Relaxed crystal structures

CdSiSb2 (I-42d), relaxed in HSEsol:
{"group": "I-42d", "cell": {"a": 6.269, "c": 11.935}, "sites": [["Cd", "4a", 0, 0, 0], ["Si", "4b", 0, 0, 0.5], ["Sb", "8d", 0.2789, 0.25, 0.125]]}

Cd8Si8Sb15S (C2), relaxed in HSEsol:
{"group": "C2", "cell": {"a": 12.533, "b": 12.459, "c": 13.364, "beta": 117.37}, "sites": [["Cd", "4c", 0.0592, 0, 0.3734], ["Cd", "4c", 0.0592, 0.5136, 0.3883], ["Cd", "4c", 0.0637, 0.2577, 0.8716], ["Cd", "4c", 0.0649, 0.7511, 0.8759], ["Si", "4c", 0.1851, 0.0049, 0.1217], ["Si", "4c", 0.1864, 0.5007, 0.131], ["Si", "4c", 0.1868, 0.255, 0.6244], ["Si", "4c", 0.187, 0.7456, 0.6194], ["Sb", "2a", 0, 0.3919, 0], ["Sb", "2a", 0, 0.8907, 0], ["Sb", "2b", 0, 0.1433, 0.5], ["Sb", "4c", 0.1351, 0.1277, 0.248], ["Sb", "4c", 0.138, 0.386, 0.7459], ["Sb", "4c", 0.1383, 0.6301, 0.2556], ["Sb", "4c", 0.1412, 0.8727, 0.7466], ["Sb", "4c", 0.2482, 0.1136, 0.9933], ["Sb", "4c", 0.2483, 0.3662, 0.4993], ["S", "2b", 0, 0.6637, 0.5]]}

Cd8Si8CSb15 (C2), relaxed in HSEsol:
{"group": "C2", "cell": {"a": 12.351, "b": 12.405, "c": 13.076, "beta": 117.34}, "sites": [["Cd", "4c", 0.1468, 0, 0.0994], ["Cd", "4c", 0.1865, 0.2949, 0.6195], ["Cd", "4c", 0.1891, 0.7894, 0.6435], ["Cd", "4c", 0.1967, 0.5386, 0.1222], ["Si", "4c", 0.0488, 0.804, 0.9055], ["Si", "4c", 0.056, 0.5478, 0.364], ["Si", "4c", 0.0658, 0.2857, 0.8771], ["Si", "4c", 0.0678, 0.0395, 0.376], ["C", "2a", 0, 0.8766, 0], ["Sb", "2a", 0, 0.4029, 0], ["Sb", "2b", 0, 0.1513, 0.5], ["Sb", "2b", 0, 0.6565, 0.5], ["Sb", "4c", 0.0979, 0.9123, 0.7629], ["Sb", "4c", 0.1121, 0.1568, 0.2374], ["Sb", "4c", 0.1134, 0.6725, 0.2396], ["Sb", "4c", 0.1183, 0.4175, 0.757], ["Sb", "4c", 0.2441, 0.4304, 0.4842], ["Sb", "4c", 0.2439, 0.6825, 0.985]]}

Cd8Si8Sb15Te (C2), relaxed in HSEsol:
{"group": "C2", "cell": {"a": 12.617, "b": 12.423, "c": 13.443, "beta": 116.61}, "sites": [["Cd", "4c", 0.0567, 0, 0.3761], ["Cd", "4c", 0.0572, 0.5141, 0.3791], ["Cd", "4c", 0.0592, 0.761, 0.8691], ["Cd", "4c", 0.0762, 0.2649, 0.882], ["Si", "4c", 0.1821, 0.0115, 0.1224], ["Si", "4c", 0.1852, 0.2607, 0.6236], ["Si", "4c", 0.1848, 0.5113, 0.1257], ["Si", "4c", 0.2133, 0.7544, 0.6372], ["Sb", "2a", 0, 0.401, 0], ["Sb", "2a", 0, 0.897, 0], ["Sb", "2b", 0, 0.1495, 0.5], ["Sb", "4c", 0.1157, 0.1314, 0.2391], ["Sb", "4c", 0.1408, 0.6376, 0.2547], ["Sb", "4c", 0.1425, 0.3914, 0.7494], ["Sb", "4c", 0.1494, 0.882, 0.7506], ["Sb", "4c", 0.2445, 0.374, 0.4977], ["Sb", "4c", 0.2435, 0.622, 0.9962], ["Te", "2b", 0, 0.6749, 0.5]]}

Cd8Si9Sb15 (C2), no spin, relaxed in HSEsol:
{"group": "C2", "cell": {"a": 12.462, "b": 12.494, "c": 13.412, "beta": 117.87}, "sites": [["Cd", "4c", 0.0656, 0, 0.3755], ["Cd", "4c", 0.0579, 0.5112, 0.3893], ["Cd", "4c", 0.0585, 0.2498, 0.8711], ["Cd", "4c", 0.0628, 0.7489, 0.8748], ["Si", "4c", 0.1889, -0.0004, 0.1254], ["Si", "4c", 0.1884, 0.4988, 0.1283], ["Si", "4c", 0.1885, 0.251, 0.6244], ["Si", "4c", 0.1741, 0.7448, 0.6157], ["Sb", "2a", 0, 0.3884, 0], ["Sb", "2a", 0, 0.8884, 0], ["Sb", "2b", 0, 0.1385, 0.5], ["Sb", "4c", 0.1456, 0.1261, 0.2532], ["Sb", "4c", 0.1352, 0.3764, 0.7467], ["Sb", "4c", 0.1383, 0.623, 0.2541], ["Sb", "4c", 0.1367, 0.8732, 0.7471], ["Sb", "4c", 0.2482, 0.1105, 0.9967], ["Sb", "4c", 0.2469, 0.361, 0.4956], ["Si", "2b", 0, 0.6456, 0.5]]}

Cd8Si8Sb15O (C2), relaxed in HSEsol:
{"group": "C2", "cell": {"a": 12.258, "b": 12.809, "c": 12.937, "beta": 117.84}, "sites": [["Cd", "4c", 0.1339, 0, 0.588], ["Cd", "4c", 0.178, 0.757, 0.1432], ["Cd", "4c", 0.1848, 0.2516, 0.1184], ["Cd", "4c", 0.1991, 0.49, 0.6239], ["Si", "4c", 0.0445, 0.7406, 0.4015], ["Si", "4c", 0.0469, 0.502, 0.8623], ["Si", "4c", 0.0696, 0.254, 0.3721], ["Si", "4c", 0.0746, 0.9989, 0.8777], ["Sb", "2a", 0, 0.105, 0], ["Sb", "2a", 0, 0.6141, 0], ["Sb", "2b", 0, 0.359, 0.5], ["Sb", "4c", 0.0873, 0.8719, 0.2698], ["Sb", "4c", 0.1118, 0.1323, 0.7494], ["Sb", "4c", 0.1203, 0.619, 0.7467], ["Sb", "4c", 0.1409, 0.3839, 0.266], ["Sb", "4c", 0.2391, 0.3876, 0.9812], ["Sb", "4c", 0.2473, 0.6415, 0.497], ["O", "2b", 0, 0.7776, 0.5]]}

Cd8Si8Sb15Te (C2), relaxed in PBEsol:
{"group": "C2", "cell": {"a": 12.653, "b": 12.476, "c": 13.542, "beta": 116.53}, "sites": [["Cd", "4c", 0.0562, 0, 0.3762], ["Cd", "4c", 0.0568, 0.5124, 0.3787], ["Cd", "4c", 0.0595, 0.7609, 0.8693], ["Cd", "4c", 0.0756, 0.2645, 0.8817], ["Si", "4c", 0.1822, 0.0116, 0.1225], ["Si", "4c", 0.1846, 0.511, 0.1259], ["Si", "4c", 0.1858, 0.2601, 0.6239], ["Si", "4c", 0.2124, 0.7548, 0.6359], ["Sb", "2a", 0, 0.3998, 0], ["Sb", "2a", 0, 0.8961, 0], ["Sb", "2b", 0, 0.1488, 0.5], ["Sb", "4c", 0.1156, 0.1311, 0.2402], ["Sb", "4c", 0.1391, 0.6369, 0.2547], ["Sb", "4c", 0.1422, 0.3906, 0.7498], ["Sb", "4c", 0.1485, 0.8818, 0.7504], ["Sb", "4c", 0.2437, 0.6226, 0.9964], ["Sb", "4c", 0.2449, 0.375, 0.4983], ["Te", "2b", 0, 0.672, 0.5]]}

Cd8Si8Sb15S (C2), relaxed in r2SCAN:
{"group": "C2", "cell": {"a": 12.678, "b": 12.576, "c": 13.514, "beta": 117.26}, "sites": [["Cd", "4c", 0.0591, 0, 0.3738], ["Cd", "4c", 0.0588, 0.5158, 0.3885], ["Cd", "4c", 0.0644, 0.7527, 0.875], ["Cd", "4c", 0.0656, 0.2593, 0.8726], ["Si", "4c", 0.1845, 0.0063, 0.1219], ["Si", "4c", 0.1864, 0.2563, 0.6239], ["Si", "4c", 0.1863, 0.502, 0.1309], ["Si", "4c", 0.1889, 0.7457, 0.6208], ["Sb", "2a", 0, 0.3935, 0], ["Sb", "2a", 0, 0.8919, 0], ["Sb", "2b", 0, 0.1445, 0.5], ["Sb", "4c", 0.1328, 0.1288, 0.2469], ["Sb", "4c", 0.1385, 0.3877, 0.7456], ["Sb", "4c", 0.139, 0.6316, 0.2558], ["Sb", "4c", 0.1422, 0.8738, 0.7464], ["Sb", "4c", 0.2477, 0.367, 0.4985], ["Sb", "4c", 0.2493, 0.1146, 0.9944], ["S", "2b", 0, 0.6668, 0.5]]}

Cd8Si8Sb15N (C2), relaxed in HSEsol:
{"group": "C2", "cell": {"a": 12.368, "b": 12.534, "c": 12.901, "beta": 117.57}, "sites": [["Cd", "4c", 0.1543, 0, 0.5993], ["Cd", "4c", 0.1882, 0.2902, 0.1156], ["Cd", "4c", 0.1895, 0.7832, 0.149], ["Cd", "4c", 0.1983, 0.5322, 0.62], ["Si", "4c", 0.0446, 0.7991, 0.4059], ["Si", "4c", 0.0529, 0.5445, 0.8611], ["Si", "4c", 0.0667, 0.2807, 0.3788], ["Si", "4c", 0.0695, 0.0344, 0.8781], ["Sb", "2a", 0, 0.1479, 0], ["Sb", "2a", 0, 0.6527, 0], ["Sb", "2b", 0, 0.3982, 0.5], ["Sb", "4c", 0.0947, 0.9089, 0.2649], ["Sb", "4c", 0.1095, 0.151, 0.7352], ["Sb", "4c", 0.1157, 0.6663, 0.7375], ["Sb", "4c", 0.1185, 0.4096, 0.2558], ["Sb", "4c", 0.2395, 0.6821, 0.4845], ["Sb", "4c", 0.2422, 0.427, 0.9781], ["N", "2b", 0, 0.8668, 0.5]]}

Cd8Si8Sb15As (C2), relaxed in HSEsol:
{"group": "C2", "cell": {"a": 12.489, "b": 12.525, "c": 13.353, "beta": 117.64}, "sites": [["Cd", "4c", 0.1784, 0, 0.6167], ["Cd", "4c", 0.1868, 0.26, 0.1224], ["Cd", "4c", 0.1884, 0.7576, 0.1307], ["Cd", "4c", 0.1893, 0.5069, 0.6251], ["Si", "4c", 0.0586, 0.7615, 0.3821], ["Si", "4c", 0.06, 0.5109, 0.8718], ["Si", "4c", 0.063, 0.2571, 0.375], ["Si", "4c", 0.0643, 0.008, 0.8759], ["Sb", "2a", 0, 0.1192, 0], ["Sb", "2a", 0, 0.6208, 0], ["Sb", "2b", 0, 0.3687, 0.5], ["Sb", "4c", 0.107, 0.8829, 0.2534], ["Sb", "4c", 0.1106, 0.1305, 0.7466], ["Sb", "4c", 0.1121, 0.6354, 0.7477], ["Sb", "4c", 0.1126, 0.3836, 0.2515], ["Sb", "4c", 0.2479, 0.3983, 0.9945], ["Sb", "4c", 0.2485, 0.6483, 0.4988], ["As", "2b", 0, 0.8635, 0.5]]}

Cd8Si8Sb15P (C2), relaxed in HSEsol:
{"group": "C2", "cell": {"a": 12.448, "b": 12.513, "c": 13.293, "beta": 117.53}, "sites": [["Cd", "4c", 0.1725, 0, 0.6123], ["Cd", "4c", 0.1864, 0.2663, 0.1211], ["Cd", "4c", 0.1884, 0.7626, 0.1337], ["Cd", "4c", 0.1902, 0.5114, 0.6246], ["Si", "4c", 0.0565, 0.768, 0.3857], ["Si", "4c", 0.0588, 0.5173, 0.8701], ["Si", "4c", 0.0632, 0.2617, 0.3749], ["Si", "4c", 0.0655, 0.0131, 0.8763], ["Sb", "2a", 0, 0.1245, 0], ["Sb", "2a", 0, 0.627, 0], ["Sb", "2b", 0, 0.3737, 0.5], ["Sb", "4c", 0.1049, 0.8881, 0.2552], ["Sb", "4c", 0.1109, 0.1345, 0.7449], ["Sb", "4c", 0.1133, 0.6416, 0.7465], ["Sb", "4c", 0.1138, 0.3892, 0.2525], ["Sb", "4c", 0.2468, 0.4037, 0.9916], ["Sb", "4c", 0.248, 0.6536, 0.4975], ["P", "2b", 0, 0.8647, 0.5]]}

Cd8GeSi8Sb15 (C2), relaxed in HSEsol:
{"group": "C2", "cell": {"a": 12.476, "b": 12.508, "c": 13.411, "beta": 117.69}, "sites": [["Cd", "4c", 0.059, 0, 0.8866], ["Cd", "4c", 0.0599, 0.7427, 0.3723], ["Cd", "4c", 0.0629, 0.2427, 0.3747], ["Cd", "4c", 0.0644, 0.4929, 0.875], ["Ge", "2a", 0, 0.1362, 0], ["Si", "4c", 0.1763, 0.2379, 0.1177], ["Si", "4c", 0.1883, 0.493, 0.6252], ["Si", "4c", 0.1884, 0.7437, 0.1241], ["Si", "4c", 0.1876, 0.9922, 0.6278], ["Sb", "2a", 0, 0.632, 0], ["Sb", "2b", 0, 0.382, 0.5], ["Sb", "2b", 0, 0.8818, 0.5], ["Sb", "4c", 0.137, 0.8691, 0.2477], ["Sb", "4c", 0.1379, 0.117, 0.7538], ["Sb", "4c", 0.1379, 0.367, 0.2477], ["Sb", "4c", 0.1437, 0.6194, 0.7524], ["Sb", "4c", 0.2492, 0.6037, 0.4976], ["Sb", "4c", 0.2486, 0.8539, 0.9968]]}

Cd8Si8Sb15Se (C2), relaxed in HSEsol:
{"group": "C2", "cell": {"a": 12.571, "b": 12.453, "c": 13.405, "beta": 117.09}, "sites": [["Cd", "4c", 0.0576, 0, 0.3742], ["Cd", "4c", 0.0585, 0.5116, 0.3843], ["Cd", "4c", 0.063, 0.7545, 0.8736], ["Cd", "4c", 0.0675, 0.26, 0.8754], ["Si", "4c", 0.1842, 0.007, 0.1221], ["Si", "4c", 0.1857, 0.5047, 0.1288], ["Si", "4c", 0.1866, 0.2564, 0.6244], ["Si", "4c", 0.1969, 0.7496, 0.626], ["Sb", "2a", 0, 0.3954, 0], ["Sb", "2a", 0, 0.893, 0], ["Sb", "2b", 0, 0.1456, 0.5], ["Sb", "4c", 0.1286, 0.1288, 0.2453], ["Sb", "4c", 0.1386, 0.6322, 0.2551], ["Sb", "4c", 0.1402, 0.387, 0.7476], ["Sb", "4c", 0.1445, 0.8762, 0.7486], ["Sb", "4c", 0.2475, 0.369, 0.4995], ["Sb", "4c", 0.2491, 0.6167, 0.0028], ["Se", "2b", 0, 0.6644, 0.5]]}

Cd8GeSi8Sb14O (C2), no spin, relaxed in HSEsol:
{"group": "C2", "cell": {"a": 12.435, "b": 12.682, "c": 12.952, "beta": 116.96}, "sites": [["Cd", "4c", 0.223, 0.0425, 0.649], ["Cd", "4c", 0.1752, 0.2502, 0.1026], ["Cd", "4c", 0.1833, 0.7684, 0.138], ["Cd", "4c", 0.2024, 0.5, 0.6334], ["Si", "4c", 0.0437, 0.7615, 0.4024], ["Si", "4c", 0.0618, 0.5159, 0.8715], ["Si", "4c", 0.0644, 0.2677, 0.3743], ["Si", "4c", 0.0613, 0.0159, 0.8818], ["Ge", "2a", 0, 0.1178, 0], ["Sb", "2a", 0, 0.6285, 0], ["Sb", "2b", 0, 0.3795, 0.5], ["Sb", "4c", 0.0894, 0.8835, 0.2648], ["Sb", "4c", 0.1068, 0.1441, 0.7533], ["Sb", "4c", 0.1194, 0.6375, 0.7461], ["Sb", "4c", 0.1123, 0.386, 0.2404], ["Sb", "4c", 0.2431, 0.6618, 0.5088], ["Sb", "4c", 0.2503, 0.4047, 0.9934], ["O", "2b", 0, 0.8036, 0.5]]}
